Relaxed crystal structures

ThNiSi2 (Cmcm), relaxed in BEEF-vdW:
{"group": "Cmcm", "cell": {"a": 4.153, "b": 16.396, "c": 4.106}, "sites": [["Th", "4c", 0, 0.1057, 0.25], ["Ni", "4c", 0, 0.3195, 0.25], ["Si", "4c", 0, 0.4613, 0.25], ["Si", "4c", 0, 0.7509, 0.25]]}

ThNiP2 (P4/nmm), relaxed in r2SCAN:
{"group": "P4/nmm", "origin": 2, "cell": {"a": 3.832, "c": 9.652}, "sites": [["Th", "2c", 0.25, 0.25, 0.2393], ["Ni", "2b", 0.75, 0.25, 0.5], ["P", "2a", 0.75, 0.25, 0], ["P", "2c", 0.25, 0.25, 0.6313]]}

Zr2NiP (P21/m), relaxed in r2SCAN:
{"group": "P2_1/m", "cell": {"a": 7.292, "b": 3.685, "c": 5.341, "beta": 98.54}, "sites": [["Zr", "2e", 0.1514, 0.25, 0.783], ["Zr", "2e", 0.6435, 0.25, 0.6864], ["Ni", "2e", 0.5616, 0.25, 0.1546], ["P", "2e", 0.1035, 0.25, 0.2742]]}

Zr2NiS (P21/m), relaxed in r2SCAN:
{"group": "P2_1/m", "cell": {"a": 5.197, "b": 3.599, "c": 7.451, "beta": 110.25}, "sites": [["Zr", "2e", 0.2784, 0.25, 0.0723], ["Zr", "2e", 0.7775, 0.25, 0.5719], ["Ni", "2e", 0.355, 0.25, 0.7128], ["S", "2e", 0.861, 0.25, 0.2116]]}

Zr2CoS (P21/m), no spin, relaxed in r2SCAN:
{"group": "P2_1/m", "cell": {"a": 5.175, "b": 3.591, "c": 7.414, "beta": 109.58}, "sites": [["Zr", "2e", 0.286, 0.25, 0.0764], ["Zr", "2e", 0.7727, 0.25, 0.5656], ["Co", "2e", 0.3562, 0.25, 0.7086], ["S", "2e", 0.8591, 0.25, 0.2114]]}

Zr2CoP (P21/m), no spin, relaxed in r2SCAN:
{"group": "P2_1/m", "cell": {"a": 5.248, "b": 3.626, "c": 7.435, "beta": 110.03}, "sites": [["Zr", "2e", 0.2961, 0.25, 0.0815], ["Zr", "2e", 0.774, 0.25, 0.5621], ["Co", "2e", 0.3546, 0.25, 0.7107], ["P", "2e", 0.859, 0.25, 0.2112]]}

NiHfS2 (P63mc), relaxed in r2SCAN:
{"group": "P6_3mc", "cell": {"a": 3.668, "c": 11.492}, "sites": [["Hf", "2b", "1/3", "2/3", 0], ["S", "2b", "1/3", "2/3", 0.6301], ["S", "2a", 0, 0, 0.3714], ["Ni", "2a", 0, 0, 0.1707]]}

ThNiP2 (P21/m), relaxed in r2SCAN:
{"group": "P2_1/m", "cell": {"a": 3.922, "b": 3.858, "c": 9.492, "beta": 92.29}, "sites": [["Th", "2e", 0.2265, 0.25, 0.246], ["Ni", "2e", 0.7456, 0.25, 0.5012], ["P", "2e", 0.6636, 0.25, 0.0055], ["P", "2e", 0.2586, 0.25, 0.6292]]}
